Relaxed structures: Pnma La2TiO5(100) on Fd-3m Si(110)

1 cell of La2TiO5(100) on 2 of Si(110), with [010] along [1-10]; the film is strained by −2.0% and −4.5% in the plane and +3.3% along its normal. The learned potential PET-MAD placed the film on the substrate, for up to three pairs of terminations. DFT then relaxed up to 6 Å on each side of the interface, with the rest of the substrate held and the rest of the film rigid, and the same atoms of each slab alone.

The interface (4 H, 16 La, 40 O, 48 Si and 8 Ti atoms), relaxed in r2SCAN+rVV10:
116
Lattice="3.8403 0 0 0 10.862 0 0 0 60.48" pbc="T T F"
H 0.008 2.223 7.459
H 1.932 4.58 7.459
H 0.008 7.654 7.459
H 1.932 10.011 7.459
Si 1.927 0.02 8.675
Si 0.008 1.355 8.676
Si 1.927 5.451 8.675
Si 0.008 6.786 8.676
Si 0.006 2.723 10.575
Si 1.927 4.077 10.574
Si 0.006 8.154 10.575
Si 1.927 9.508 10.574
Si 1.922 0.004 12.489
Si 0.004 1.359 12.488
Si 1.922 5.435 12.489
Si 0.004 6.79 12.488
Si 0 2.716 14.402
Si 1.92 4.073 14.402
Si 0 8.146 14.402
Si 1.92 9.504 14.402
Si 1.92 0 16.323
Si 0 1.358 16.323
Si 1.92 5.431 16.323
Si 0 6.789 16.323
Si 0 2.716 18.243
Si 1.92 4.073 18.243
Si 0 8.146 18.243
Si 1.92 9.504 18.243
Si 1.92 0 20.163
Si 0 1.358 20.163
Si 1.92 5.431 20.163
Si 0 6.789 20.163
Si 0 2.716 22.083
Si 1.92 4.073 22.083
Si 0 8.146 22.083
Si 1.92 9.504 22.083
Si 1.92 0 24.003
Si 0 1.358 24.003
Si 1.92 5.431 24.003
Si 0 6.789 24.003
Si 3.84 2.719 25.924
Si 1.92 4.094 25.931
Si 3.84 8.135 25.931
Si 1.92 9.476 25.925
Si 3.839 1.285 27.782
Si 1.919 5.511 27.83
Si 1.919 10.824 27.85
Si 3.839 6.883 27.926
Si 1.919 3.898 29.503
Si 3.838 2.533 29.709
Si 3.837 8.19 29.936
Si 1.917 9.59 29.876
O 1.92 4.577 31.049
O 1.917 10.509 31.336
La 1.914 6.596 31.971
La 1.915 2.558 32.327
Ti 1.917 10.122 33.119
O 3.834 6.294 33.334
O 1.914 8.36 33.642
O 3.834 10.108 33.642
O 3.834 2.861 33.694
O 1.914 4.609 33.88
O 1.914 0.864 34.1
Ti 3.833 4.678 34.277
La 3.834 8.028 35.091
La 3.834 1.058 35.472
O 3.833 5.079 36.035
O 1.913 7.586 36.51
O 3.833 9.886 36.635
O 1.913 1.522 37.021
La 1.914 5.544 37.62
La 1.912 9.405 38.056
Ti 1.915 1.888 38.783
O 3.833 5.74 38.989
O 1.915 3.676 39.226
O 3.836 1.927 39.283
O 1.915 7.36 39.501
O 3.834 9.109 39.562
O 1.914 0.31 39.798
Ti 3.834 7.319 40.002
La 3.834 3.974 40.729
La 3.834 0.111 41.167
O 3.835 6.945 41.762
O 1.913 4.428 42.148
O 3.835 2.151 42.314
O 1.914 10.493 42.702
La 1.913 6.467 43.296
La 1.915 2.607 43.733
Ti 1.913 10.125 44.464
O 3.834 6.272 44.662
O 1.913 8.336 44.9
O 3.832 10.085 44.968
O 3.834 2.904 45.241
O 1.913 4.653 45.175
O 1.914 0.842 45.478
Ti 3.834 4.694 45.678
La 3.834 8.037 46.407
La 3.834 1.04 46.844
O 3.833 5.067 47.439
O 1.914 7.583 47.828
O 3.838 9.88 48.037
O 1.889 1.819 48.355
La 1.924 5.498 48.967
La 1.922 9.306 49.49
Ti 1.864 1.998 50.132
O 0.007 5.61 50.289
O 3.783 1.979 50.549
O 1.909 3.761 50.747
O 1.931 7.282 50.747
O 1.899 0.302 50.993
O 0.012 9.114 51.159
Ti 0.015 7.175 51.365
La 0.03 3.986 52.151
La 0.01 0.345 52.337
O 0.033 6.367 52.883
O 1.262 2.116 53.009

The strained slab of Pnma La2TiO5(100) alone (16 La, 40 O and 8 Ti atoms), relaxed in r2SCAN+rVV10:
64
Lattice="3.8403 0 0 0 10.862 0 0 0 34.56" pbc="T T F"
O 1.91 0.392 6.562
O 3.771 4.584 6.659
La 1.903 6.144 7.224
La 1.909 2.622 7.358
Ti 1.908 10.313 8.033
O 1.906 8.354 8.188
O 3.826 10.196 8.625
O 3.823 2.773 8.727
O 3.821 6.278 8.666
O 1.897 4.539 8.984
O 1.905 0.953 9.161
Ti 3.817 4.541 9.385
La 3.825 8.201 9.944
La 3.825 1.107 10.526
O 3.82 4.614 11.167
O 1.904 7.563 11.366
O 3.824 9.893 11.651
O 1.904 1.499 11.996
La 1.904 5.521 12.596
La 1.903 9.382 13.032
Ti 1.905 1.866 13.759
O 3.823 5.717 13.965
O 1.905 3.653 14.201
O 3.826 1.905 14.259
O 1.905 7.338 14.476
O 3.824 9.086 14.538
O 1.904 0.288 14.773
Ti 3.825 7.296 14.977
La 3.824 3.952 15.705
La 3.824 0.088 16.143
O 3.825 6.922 16.737
O 1.904 4.405 17.123
O 3.825 2.128 17.289
O 1.905 10.471 17.678
La 1.903 6.445 18.272
La 1.905 2.584 18.709
Ti 1.903 10.103 19.44
O 3.825 6.249 19.638
O 1.903 8.313 19.875
O 3.823 10.062 19.943
O 3.824 2.882 20.216
O 1.903 4.63 20.15
O 1.905 0.819 20.453
Ti 3.824 4.671 20.654
La 3.824 8.014 21.383
La 3.824 1.017 21.82
O 3.824 5.044 22.415
O 1.904 7.561 22.804
O 3.828 9.858 23.013
O 1.88 1.796 23.331
La 1.915 5.476 23.942
La 1.913 9.284 24.466
Ti 1.854 1.975 25.108
O 3.838 5.587 25.264
O 3.773 1.957 25.524
O 1.899 3.738 25.723
O 1.921 7.259 25.723
O 1.89 0.279 25.969
O 0.003 9.091 26.135
Ti 0.005 7.152 26.34
La 0.021 3.963 27.127
La 0 0.322 27.313
O 0.023 6.344 27.858
O 1.253 2.094 27.985
